Relaxed structures: Ta3Be on amorphous ZrO2

The learned potential PET-MAD made the oxide and the electrode by melting and quenching. DFT then relaxed the atoms toward forces of 0.1 eV/Å.

A periodic stack of oxide and electrode (Be20O84Ta58Zr42), relaxed in r2SCAN:
204
Lattice="10.5 0 0 0 10.5 0 0 0 26.1491" pbc="T T T"
Zr 1.03 6.023 0.321
Zr 10.047 2.329 0.725
O 8.026 7.545 0.835
Zr 9.345 9.363 0.754
Zr 6.781 1.102 0.899
O 3.442 0.375 0.988
O 5.2 2.681 1.049
O 0.484 4.243 1.008
O 0.231 0.37 1.23
O 7.971 2.837 1.349
O 0.184 7.738 1.258
O 4.982 8.159 1.364
O 7.603 9.838 1.712
Zr 6.723 4.422 1.792
O 4.839 5.559 1.812
O 2.567 2.659 1.885
O 2.088 5.987 2.156
Zr 1.929 0.087 2.389
Zr 6.916 7.917 2.438
O 2.559 8.676 2.352
O 5.864 0.925 2.819
O 10.331 2.557 2.794
O 7.55 5.902 2.868
Zr 3.85 7.112 2.865
Zr 1.311 4.085 3.021
Zr 4.289 2.393 3.123
Zr 0.868 7.565 3.247
O 5.923 3.679 3.528
O 10.434 5.688 3.528
O 0.469 9.595 3.625
O 2.903 0.892 3.93
O 5.475 7.496 3.945
O 8.394 8.158 3.858
O 8.574 0.619 4
O 3.173 3.979 4.074
O 2.475 7.16 4.478
Zr 6.545 0.623 4.695
Zr 9.511 2.415 4.701
Zr 8.82 6.208 4.666
O 8.477 4.212 4.818
O 0.833 3.383 4.949
O 4.902 1.97 5.141
Zr 9.514 9.619 5.115
O 10.43 7.614 5.248
O 5.047 9.776 5.153
Zr 6.423 4.019 5.501
O 7.511 2.152 5.667
O 6.878 6.156 5.817
O 7.552 9.584 5.917
Zr 3.513 0.348 5.996
O 10.104 0.941 6.074
Zr 2.64 3.724 6.06
Zr 5.818 8.079 6.107
O 4.661 4.512 6.549
Zr 1.687 7.279 6.464
O 2.274 1.833 6.707
O 3.854 7.463 6.695
O 1.548 5.257 6.759
O 2.094 9.414 6.773
Be 7.316 2.051 7.187
Be 7.367 6.158 7.359
Be 7.721 9.663 7.49
Ta 9.974 1.405 8.036
Ta 5.315 3.252 8.245
Be 0.929 4.928 8.241
Ta 4.605 6.119 8.154
Ta 8.753 3.979 8.377
Ta 3.493 8.745 8.442
Ta 0.681 9.473 8.426
Ta 5.399 0.284 8.554
Ta 2.787 1.869 8.694
Ta 9.316 7.294 8.704
Ta 6.403 8.208 9.111
Be 8.642 9.709 9.483
Ta 7.617 1.685 9.569
Ta 1.628 7.027 9.722
Ta 3.227 4.478 9.762
Ta 6.743 5.207 9.773
Ta 0.525 2.996 10.065
Ta 9.744 5.381 10.542
Ta 1.979 0.01 10.608
Ta 4.975 1.871 10.726
Be 0.075 8.802 10.697
Be 4.391 9.529 10.674
Ta 4.861 6.894 10.992
Ta 9.615 0.679 11.302
Be 2.68 2.553 11.431
Ta 8.406 7.795 11.411
Ta 6.69 10.038 11.483
Ta 8.092 3.422 11.742
Ta 5.045 4.323 12.024
Ta 2.016 5.116 12.075
Be 0.349 7.046 12.062
Ta 2.657 8.085 12.097
Be 7.119 5.768 12.189
Be 10.395 3.778 12.368
Ta 3.605 0.351 12.828
Be 4.907 8.681 12.756
Ta 0.92 1.724 13.182
Ta 0.596 9.322 13.187
Ta 6.278 1.964 13.307
Ta 9.24 5.677 13.526
Ta 8.399 10.37 13.659
Ta 6.873 7.687 13.772
Ta 3.385 3.355 13.859
Be 5.899 10.045 14.019
Be 0.862 4.151 14.218
Ta 4.285 6.094 14.243
Ta 1.434 6.641 14.349
Ta 9.168 2.822 14.478
Ta 6.674 4.486 14.518
Be 1.982 0.094 14.891
Ta 3.741 8.678 14.955
Ta 9.46 7.855 15.205
Ta 4.258 0.923 15.428
Be 1.21 8.78 15.634
Ta 10.072 0.35 15.769
Ta 7.118 1.548 15.844
Ta 1.519 2.456 15.93
Be 2.439 4.828 15.896
Ta 7.281 9.34 16.166
Ta 4.685 3.349 16.28
Ta 10.185 5.096 16.271
Ta 7.104 6.589 16.449
Be 9.647 2.737 17.098
Ta 2.124 6.993 17.171
Ta 7.362 3.918 17.303
Ta 4.615 5.723 17.337
Be 4.755 8.166 17.367
Ta 2.554 9.889 17.42
Ta 5.335 0.158 17.779
Ta 10.228 8.923 17.829
Ta 8.393 0.711 18.117
Ta 3.14 1.985 18.235
Ta 1.415 4.184 18.221
Ta 0.511 1.16 18.45
Be 7.421 8.622 18.468
O 1.842 6.037 19.238
O 7.035 3.708 19.271
O 4.794 5.485 19.345
O 0.003 8.089 19.627
O 5.606 0.11 19.717
Zr 6.755 6.27 19.868
O 7.348 8.213 19.932
O 7.998 1.286 20.074
Zr 8.976 3.146 20.101
O 3.729 1.93 20.242
Zr 5.154 3.495 20.248
O 0.439 4.064 20.174
O 8.579 5.419 20.215
Zr 10.393 6.159 20.219
O 0.184 1.44 20.472
Zr 3.4 6.646 20.455
Zr 3.771 10.312 20.57
O 2.589 8.66 20.669
Zr 0.672 9.762 20.725
Zr 7.208 10.124 20.9
Zr 1.865 2.638 21.015
O 5.221 7.378 21.077
O 3.397 4.312 21.331
O 9.193 9.59 21.28
O 6.187 4.926 21.425
O 2.24 0.665 21.967
O 5.818 2.436 21.966
O 10.46 6.243 22.174
O 5.336 9.992 22.18
O 8.937 3.245 22.324
O 2.925 6.634 22.468
O 0.716 8.988 22.849
O 1.323 3.545 22.89
O 7.59 0.327 22.999
Zr 5.384 7.854 23.05
O 7.45 8.04 23.18
Zr 6.25 4.185 23.26
Zr 9.105 9.376 23.254
Zr 2.967 4.653 23.42
Zr 5.439 1.144 23.6
Zr 10.008 4.842 23.601
O 10.147 0.631 23.701
O 7.918 5.298 23.676
O 4.934 5.704 23.775
O 3.772 8.777 23.821
Zr 8.664 1.969 23.875
O 4.311 3.099 23.936
Zr 1.974 7.78 23.873
Zr 1.653 0.523 24.044
O 1.407 5.791 24.368
O 6.782 2.479 24.481
O 3.644 0.829 24.588
O 9.673 3.265 24.997
Zr 7.84 6.864 25.1
O 5.743 7.679 25.118
O 9.272 8.581 25.076
O 1.834 9.459 25.233
O 9.712 5.997 25.332
O 1.462 1.957 25.513
O 5.79 0.089 25.555
O 3.22 4.551 25.703
O 2.943 7.266 25.819
Zr 4.012 9.344 25.937
O 8.645 0.85 25.965
O 6.628 5.303 26.049
Zr 4.673 6.076 26.003
Zr 3.372 2.465 26.065

A periodic stack of oxide and electrode (Be20O84Ta58Zr42), relaxed in r2SCAN:
204
Lattice="10.5 0 0 0 10.5 0 0 0 26.4221" pbc="T T T"
O 5.721 9.352 0.209
Zr 1.864 2.996 0.337
Zr 6.666 5.122 0.311
O 3.009 1.278 0.419
Zr 7.007 0.522 0.45
Zr 9.129 2.967 0.85
O 0.349 4.333 0.934
O 2.769 6.024 1.042
Zr 1.661 7.942 1.179
Zr 9.007 8.446 1.233
O 0.227 1.82 1.494
O 10.361 6.726 1.608
O 3.308 9.495 1.654
O 8.383 4.786 1.759
O 5.595 0.984 1.995
O 3.167 3.336 2.002
O 0.258 9.265 2.028
O 8.3 10.4 2.028
O 7.685 2.368 2.065
O 5.647 4.863 2.111
Zr 3.687 1.417 2.398
O 7.787 7.537 2.52
Zr 3.55 5.262 2.858
Zr 0.001 0.479 3.022
Zr 10.401 5.306 3.013
O 2.254 7.457 3.195
O 1.99 0.644 3.309
Zr 7.162 4.267 3.367
Zr 4.02 8.668 3.351
Zr 7.159 0.765 3.703
O 1.682 4.755 3.708
O 4.816 6.863 3.695
O 5.82 9.52 3.65
O 9.152 1.479 4.198
O 9.133 4.263 4.28
Zr 7.005 7.941 4.257
O 6.53 2.692 4.36
O 10.246 6.761 4.43
O 3.99 1.478 4.509
O 8.262 9.617 4.492
O 4.111 4.296 4.736
O 7.015 5.784 4.788
O 3.193 9.186 5.112
O 0.591 9.859 5.053
Zr 1.421 7.84 5.17
O 1.091 2.355 5.293
Zr 2.323 0.698 5.486
O 2.701 6.281 5.744
Zr 9.634 2.713 5.799
Zr 2.177 4.168 5.848
O 6.567 0.826 5.941
Zr 5.187 2.368 5.949
Zr 4.987 5.949 5.935
O 8.111 7.774 6.047
O 5.569 8.039 6.022
Zr 9.004 5.885 6.067
Zr 9.325 9.456 6.238
O 0.181 4.589 6.371
O 0.049 7.772 6.819
O 8.309 4.035 6.95
O 5.7 4.204 6.915
O 9.344 0.913 6.963
O 3.206 2.661 6.999
Ta 3.956 8.91 7.095
Be 6.223 0.258 7.328
Be 2.88 6.37 7.327
Ta 6.849 7.893 7.716
Be 10.157 1.427 8.175
Ta 3.65 0.932 8.282
Ta 7.001 5.154 8.284
Ta 1.437 8.188 8.301
Ta 9.785 4.121 8.472
Ta 4.195 4.207 8.464
Be 1.731 5.689 9.053
Ta 8.423 9.98 9.076
Ta 1.751 2.785 9.188
Ta 9.598 6.935 9.255
Ta 4.283 7.063 9.26
Be 3.151 9.311 9.428
Ta 5.576 9.809 9.618
Ta 6.653 2.172 9.995
Ta 1.068 10.46 9.951
Be 5.673 5.329 10.326
Be 4.105 2.45 10.406
Ta 9.601 1.873 10.592
Ta 7.238 7.637 10.556
Be 3.358 0.493 10.773
Ta 8.092 4.49 10.871
Ta 0.315 4.648 10.877
Ta 3.099 4.63 11.056
Ta 1.625 7.354 11.21
Be 3.81 8.901 11.206
Ta 9.832 8.949 11.463
Ta 7.527 10.451 11.591
Ta 1.789 2.289 12.018
Be 9.496 6.551 11.959
Ta 4.22 6.62 12.163
Ta 5.715 3.945 12.302
Be 6.663 6.259 12.429
Ta 5.081 1.205 12.502
Be 7.796 2.333 12.597
Be 9.976 3.117 12.76
Ta 2.241 9.878 12.827
Ta 5.58 8.784 12.966
Ta 10.057 0.569 13.253
Ta 1.058 5.145 13.416
Ta 8.303 4.975 13.709
Ta 8.141 8.016 13.71
Be 3.047 1.414 13.979
Ta 3.568 4.046 14.005
Ta 0.323 7.87 14.197
Ta 7.292 0.179 14.353
Ta 5.592 6.023 14.586
Ta 3.119 7.564 14.599
Ta 6.093 2.836 14.9
Ta 1.045 2.549 15.015
Ta 8.841 2.631 15.018
Ta 4.583 10.395 15.181
Ta 2.002 10.092 15.643
Be 7.666 6.506 15.726
Ta 9.849 0.091 15.94
Ta 9.866 5.537 15.886
Ta 6.191 8.517 15.998
Ta 2.008 5.274 16.131
Ta 3.665 2.279 16.169
Ta 7.503 4.17 16.936
Ta 4.522 4.992 16.892
Ta 7.379 1.051 17.037
Ta 0.83 7.773 17.171
Ta 8.63 8.256 17.16
Ta 3.789 8.014 17.3
Be 6.404 6.526 17.379
Be 1.581 1.309 17.453
Ta 10.207 3.019 17.533
Ta 4.039 0.387 18.094
Be 1.828 9.783 18.104
Be 0.222 5.533 18.22
Ta 5.487 2.669 18.353
Ta 2.535 3.421 18.355
Ta 10.07 0.193 18.62
Be 8.316 2.37 18.991
O 4.466 8.951 19.044
O 0.649 4.344 19.145
O 8.096 8.056 19.118
Zr 9.954 7.773 19.963
Zr 6.319 8.581 19.997
Zr 2.194 5.828 20.195
O 5.455 3.039 20.292
O 2.755 3.766 20.43
O 9.811 10.024 20.436
O 8.331 2.673 20.476
Zr 2.92 9.087 20.52
O 9.259 5.776 20.622
O 3.743 6.874 20.782
Zr 3.656 2.017 20.91
Zr 9.936 3.876 20.851
O 1.31 7.742 20.992
O 6.46 6.982 21.219
O 7.121 9.957 21.245
O 2.419 0.363 21.47
O 4.723 9.081 21.654
Zr 6.782 2.765 21.809
O 1.156 5.393 22.028
O 9.19 7.937 21.962
O 5.146 1.495 22.317
O 0.367 2.871 22.425
Zr 9.008 9.983 22.426
Zr 8.129 6.232 22.456
O 8.496 4.093 22.574
Zr 4.733 7.057 22.631
O 7.727 1.381 22.977
O 0.558 9.373 22.975
Zr 5.881 10.229 23.002
O 2.966 2.524 23.09
Zr 0.849 7.402 23.123
Zr 1.46 0.796 23.228
O 6.013 3.798 23.29
O 2.801 7.514 23.441
Zr 1.806 4.111 23.515
O 3.848 5.313 23.543
O 9.973 0.815 23.735
O 6.581 6.626 23.709
O 7.543 9.26 23.711
O 9.574 6.414 23.927
Zr 9.138 2.622 24.06
O 5.017 8.712 24.182
Zr 4.789 2.832 24.436
O 2.724 0.108 24.464
O 1.333 5.74 24.837
O 5.435 0.881 25.001
O 0.67 2.892 24.977
Zr 6.743 8.095 25.27
O 3.127 3.877 25.441
Zr 3.358 6.231 25.381
O 8.73 4.232 25.584
O 8.365 1.717 25.842
Zr 10.015 5.942 25.939
O 5.872 3.517 25.994
O 5.334 6.47 26.047
O 2.885 8.151 25.972
Zr 3.867 9.96 25.955
O 0.169 7.935 26.073
O 8.123 9.424 26.149
O 8.064 6.793 26.304

A periodic stack of oxide and electrode (Be20O84Ta58Zr42), relaxed in r2SCAN:
204
Lattice="10.5 0 0 0 10.5 0 0 0 26.4767" pbc="T T T"
Zr 3.406 3.933 0.129
Zr 7.247 2.674 0.34
O 9.242 3.433 0.296
O 9.355 9.478 0.304
O 0.308 1.1 0.735
O 1.272 8.161 0.693
O 2.693 5.774 0.916
O 2.499 10.349 0.99
O 5.56 0.168 1.218
O 8.031 1.012 1.164
O 6.923 6.099 1.317
O 1.476 3.409 1.571
O 0.201 5.689 1.639
O 4.236 8.32 1.677
O 3.691 2.002 1.817
Zr 4.773 6.351 1.856
O 7.418 9.132 2.101
Zr 1.771 1.446 2.227
O 6.755 3.238 2.206
Zr 9.714 4.012 2.222
Zr 9.342 10.446 2.223
O 4.094 4.465 2.494
Zr 2.309 8.7 2.463
Zr 7.923 7.163 2.751
Zr 2.021 5.08 2.856
O 10.083 2.048 2.969
Zr 5.497 9.479 2.981
O 0.869 10.223 2.982
Zr 5.167 2.567 3.111
O 9.688 8.368 3.05
O 8.461 5.144 3.27
O 2.807 6.88 3.257
O 5.952 7.284 3.365
O 3.533 10.027 3.619
O 6.029 0.883 3.842
O 0.338 4.371 3.977
O 8.862 0.254 4.333
O 2.026 1.841 4.42
O 8.312 7.202 4.792
O 1.73 8.513 4.816
Zr 10.363 1.833 5.009
O 2.595 5.017 4.972
Zr 10.018 8.712 5.015
O 4.754 3.083 5.072
O 6.027 9.177 5.061
Zr 9.331 5.29 5.189
Zr 2.413 10.389 5.379
Zr 7.186 0.215 5.537
O 0.449 0.007 5.742
O 0.161 6.782 5.763
O 9.263 3.284 5.891
Zr 2.474 6.865 5.852
Zr 2.857 3.329 6.009
O 7.279 5.243 6.046
Zr 6.594 7.431 6.073
O 4.514 7.141 6.162
O 8.418 9.128 6.321
O 6.925 2.024 6.43
Zr 6.006 3.79 6.644
O 1.025 2.535 6.7
O 2.909 0.791 7.119
O 4.127 4.621 7.342
Be 7.984 5.419 7.529
Be 4.352 7.582 7.712
Ta 10.138 3.554 7.819
Ta 10.427 6.442 7.872
Ta 7.619 1.678 8.307
Ta 8.396 9.569 8.263
Be 4.266 3.375 8.534
Be 2.151 7.589 8.476
Be 0.46 8.898 8.529
Ta 2.097 2.186 8.619
Ta 2.369 5.066 8.605
Be 4.906 5.385 8.584
Ta 3.02 10.014 8.772
Ta 5.724 9.542 9.003
Ta 6.859 7.024 9.09
Ta 10.439 0.574 9.634
Ta 6.604 3.772 9.821
Ta 9.05 5.175 9.913
Be 9.166 2.728 10.015
Ta 4.861 1.425 10.098
Ta 4.015 7.088 10.19
Be 0.979 6.281 10.317
Ta 9.176 8.012 10.374
Ta 0.856 3.771 10.925
Ta 3.703 3.958 10.873
Ta 1.457 8.62 10.85
Ta 7.836 0.867 10.982
Ta 2.082 1.102 11.349
Ta 6.564 8.886 11.424
Ta 3.938 9.495 11.568
Ta 6.962 6.134 11.69
Be 10.116 1.858 11.843
Be 6.051 2.579 12.047
Ta 8.272 3.593 12.199
Ta 10.042 6.169 12.349
Ta 10.036 9.955 12.402
Be 4.782 7.167 12.649
Ta 2.335 6.604 12.715
Ta 4.242 1.421 13.202
Ta 2.52 3.871 13.42
Ta 5.278 4.665 13.377
Ta 8.056 8.221 13.493
Ta 6.916 0.346 13.648
Be 9.092 1.573 13.582
Ta 2.107 9.399 13.739
Ta 10.269 3.822 14.04
Ta 1.13 1.429 14.073
Be 0.041 7.914 14.081
Be 6.092 6.893 14.234
Ta 8.117 5.482 14.251
Ta 4.864 9.136 14.26
Ta 7.232 2.86 14.929
Ta 9.375 10.008 15.229
Ta 3.924 6.459 15.298
Be 3.148 0.693 15.473
Ta 4.298 3.173 15.484
Ta 1.065 5.9 15.497
Be 9.675 2.056 15.631
Ta 5.647 0.711 16.149
Ta 9.139 7.042 16.2
Ta 6.79 8.456 16.238
Ta 6.285 5.331 16.317
Ta 1.166 8.51 16.278
Ta 1.58 3.324 16.379
Ta 0.815 0.622 16.945
Ta 8.976 4.21 16.9
Ta 3.847 9.264 16.927
Ta 8.32 1.062 17.411
Be 2.645 6.89 17.445
Ta 3.499 1.636 17.818
Ta 6.287 2.981 17.886
Ta 3.812 4.609 17.893
Be 0.358 6.358 17.958
Ta 9.371 9.018 18.056
Ta 4.935 7.197 18.27
Be 6.453 9.835 18.416
Be 1.903 9.382 18.53
Ta 7.588 6.332 18.59
O 0.935 6.302 19.372
O 3.802 1.335 19.822
O 3.258 4.46 19.835
O 6.337 2.816 19.91
O 6.209 10.077 19.925
O 9.914 8.757 20.042
O 2.08 9.562 20.027
Zr 4.151 9.808 20.087
O 4.4 7.618 20.313
Zr 2.72 6.358 20.423
O 0.609 2.017 20.594
O 6.75 5.936 20.622
Zr 0.388 0.025 20.65
Zr 4.402 3.043 20.692
O 9.312 4.888 20.781
Zr 7.845 9.129 20.752
Zr 10.183 6.789 20.926
Zr 7.441 4.049 21.048
O 8.966 0.086 21.678
Zr 0.043 3.448 21.723
O 1.478 7.634 21.695
O 1.16 5.146 21.843
O 6.335 8.665 22.058
O 3.741 5.717 22.172
O 8.906 7.655 22.246
O 3.745 10.293 22.216
O 3.221 2.76 22.306
O 5.813 3.889 22.29
Zr 5.527 6.774 22.261
O 8.686 2.903 22.423
O 1.213 10.403 22.52
O 6.439 1.206 22.802
Zr 8.423 1.003 23.444
Zr 2.435 1.256 23.414
O 4.246 8.05 23.39
Zr 2.219 8.496 23.366
Zr 5.382 9.925 23.43
O 0.993 3.017 23.547
Zr 2.399 4.803 23.531
O 6.85 6.472 23.739
Zr 5.642 2.803 24.096
O 7.827 9.682 24.189
O 4.351 1.198 24.292
Zr 8.791 7.843 24.274
O 2.031 6.642 24.38
O 0.244 8.532 24.526
O 3.961 4.038 24.552
O 10.14 1.095 24.681
O 2.458 10.035 24.815
O 7.181 1.387 25.219
O 7.021 3.999 25.152
O 9.455 6.25 25.402
O 5.335 9.693 25.435
O 1.479 4.476 25.555
Zr 0.408 2.644 25.75
Zr 6.778 5.944 25.744
O 2.404 2.056 25.763
O 7.385 7.893 25.89
Zr 0.74 9.856 26.084
Zr 0.842 6.397 26.191
O 5.122 2.607 26.325
Zr 4.08 0.626 26.36
O 4.93 5.563 26.401
Zr 7.195 9.887 26.425

A periodic stack of oxide and electrode (Be20O84Ta58Zr42), relaxed in r2SCAN:
204
Lattice="10.5 0 0 0 10.5 0 0 0 25.9646" pbc="T T T"
O 7.776 0.331 0.126
O 8.395 3.307 0.108
O 5.79 4.197 0.066
Zr 6.71 2.168 0.276
Zr 4.289 5.861 0.336
O 8.289 7.413 0.748
O 10.2 1.677 0.981
O 0.322 4.132 1.071
O 3.694 7.784 1.172
O 10.125 9.525 1.259
O 2.478 10.363 1.449
O 5.201 1.724 1.706
O 0.403 7.049 1.674
O 6.07 9.263 1.849
O 3.462 4.593 1.909
O 8.136 4.952 1.867
Zr 1.521 5.388 1.919
O 5.655 6.303 2.005
Zr 9.236 3.226 2.239
Zr 0.88 0.6 2.301
O 7.614 1.997 2.279
Zr 4.769 7.937 2.885
Zr 9.701 8.299 2.873
O 2.219 2.096 3.048
Zr 4.096 2.851 2.979
Zr 6.454 0.438 3.104
Zr 6.985 5.505 3.367
O 10.115 1.986 3.627
O 0.345 4.591 3.578
O 8.113 9.594 3.663
O 8.34 6.993 3.773
O 0.245 9.856 3.782
O 5.53 4.127 3.981
O 3.247 7.03 4.107
O 5.02 1.478 4.342
O 5.435 9.412 4.3
O 8.157 4.156 4.464
O 0.3 7.382 4.463
O 5.809 6.797 4.597
Zr 1.225 3.016 4.713
O 3.056 3.947 4.703
O 7.54 1.242 4.942
Zr 9.472 0.446 5.111
Zr 4.217 5.516 5.244
Zr 9.738 5.744 5.198
Zr 7.242 8.344 5.221
Zr 6.733 2.976 5.489
O 0.893 1.233 5.577
O 2.754 9.743 5.642
Zr 1.845 7.842 5.726
Zr 4.549 0.005 6.038
O 8.685 9.372 6.162
O 0.251 3.929 6.309
O 8.203 6.768 6.267
O 5.548 4.5 6.627
O 6.022 9.122 6.727
O 3.151 6.365 6.765
O 4.873 1.947 6.922
Ta 1.431 0.183 7.189
Be 9.498 4.016 7.255
Ta 1.21 5.606 7.451
Be 4.777 3.501 7.61
Ta 9.341 9.758 8.004
Ta 8.953 6.475 8.098
Ta 7.123 4.326 8.175
Ta 6.368 1.607 8.448
Ta 0.974 2.89 8.504
Ta 3.37 1.683 8.576
Ta 9.035 1.882 8.634
Ta 6.117 8.684 8.694
Ta 3.647 6.838 8.843
Ta 0.728 8.099 8.809
Be 2.965 4.238 9.058
Ta 3.46 9.569 9.199
Be 9.465 4.238 9.279
Be 8.416 8.154 9.803
Ta 0.96 0.316 10.006
Ta 1.023 5.506 10.061
Ta 6.255 6.117 10.096
Ta 4.925 3.282 10.268
Ta 5.724 0.224 10.601
Ta 7.527 3.13 10.782
Be 4.739 8.06 10.794
Ta 8.525 0.089 10.972
Be 3.366 0.89 11.069
Ta 8.827 5.772 11.093
Ta 2.248 8.171 11.168
Ta 10.117 2.831 11.281
Ta 2.243 3.062 11.273
Ta 3.597 5.591 11.303
Ta 7.067 8.058 11.821
Ta 10.044 8.13 11.834
Ta 0.257 0.229 12.693
Ta 5.202 1.991 12.787
Ta 4.247 9.742 12.794
Be 6.733 10.349 12.767
Ta 6.398 4.668 12.852
Ta 0.944 5.502 12.88
Be 9.02 4.362 13.122
Ta 8.132 1.895 13.235
Ta 4.633 6.973 13.372
Ta 2.467 1.374 13.603
Be 2.171 8.092 13.588
Ta 3.611 4.095 13.848
Be 6.237 8.71 14.037
Ta 8.637 9.453 14.076
Ta 8.128 6.571 14.214
Ta 0.187 2.85 14.288
Be 0.103 7.533 14.334
Ta 6.325 0.516 15.04
Be 5.606 3.103 15.111
Ta 1.124 9.743 15.215
Ta 8.031 3.708 15.294
Ta 3.966 8.893 15.378
Ta 2.47 6.471 15.456
Ta 5.391 5.665 15.622
Ta 10.304 5.384 15.685
Ta 9.35 0.972 15.869
Ta 3.869 1.38 15.856
Ta 2.155 3.66 16.146
Ta 6.591 8.093 16.345
Be 1.326 1.35 16.462
Ta 9.469 8.016 16.558
Be 7.778 10.085 16.883
Ta 7.682 5.68 17.226
Be 1.488 8.158 17.163
Ta 6.945 2.182 17.295
Be 2.806 9.985 17.343
Ta 10.088 3.141 17.45
Ta 4.516 3.931 17.529
Be 0.283 10.06 17.615
Ta 5.342 10.272 17.607
Ta 3.839 7.571 17.84
Be 3.04 1.645 18.102
Ta 1.899 5.587 18.114
Be 9.958 5.973 18.194
O 10.375 10.113 19.148
O 7.232 5.927 19.247
O 7.447 2.223 19.298
O 0.052 2.545 19.324
Zr 6.76 7.887 19.302
Zr 8.12 0.264 19.367
O 2.616 1.209 19.537
O 5.965 10.115 19.544
O 0.114 6.185 19.614
O 4.88 4.279 19.666
O 4.684 7.735 19.708
Zr 0.622 8.19 19.774
Zr 6.956 4.061 19.978
O 2.275 4.69 19.958
O 8.128 8.926 20.397
Zr 4.037 10.019 20.412
Zr 3.459 2.927 20.477
Zr 0.265 4.242 20.506
Zr 0.738 0.863 20.601
Zr 3.848 6.013 20.632
O 2.15 9.288 20.673
O 9.221 1.049 21.055
O 8.734 4.297 21.125
O 1.535 2.679 21.496
O 4.098 1.237 21.636
O 6.389 3.214 21.819
O 5.526 6.303 21.84
O 10.463 8.751 21.778
O 2.691 6.942 22.015
O 6.877 0.329 22.093
O 3.717 4.211 22.127
O 4.502 9.15 22.23
O 0.473 5.186 22.311
O 1.242 0.371 22.462
Zr 8.056 1.986 22.512
Zr 8.452 9.213 22.484
O 8.268 7.202 22.572
Zr 8.992 5.444 22.912
Zr 1.834 8.873 22.921
Zr 5.227 0.366 23.437
Zr 2.277 1.92 23.4
Zr 5.18 7.461 23.389
O 9.309 3.272 23.514
Zr 5.379 3.884 23.491
O 9.018 0.472 23.591
Zr 2.14 5.695 23.655
O 6.597 8.977 23.774
O 7.158 4.991 23.903
O 0.796 7.192 23.877
O 3.087 0.002 23.978
O 4.199 2.286 24.077
O 6.633 2.024 24.167
O 4.244 5.515 24.232
O 1.666 3.795 24.254
O 3.346 7.905 24.339
O 0.785 1.526 24.752
O 8.987 8.786 24.758
O 9.503 5.635 25.024
O 1.08 9.293 25.094
Zr 10.404 3.29 25.196
Zr 9.867 0.13 25.385
O 5.972 7.02 25.42
O 5.127 10.109 25.43
Zr 10.334 7.557 25.659
Zr 3.209 9.451 25.798
Zr 7.553 5.514 25.893
O 2.198 5.859 25.941
Zr 7.02 8.928 25.87
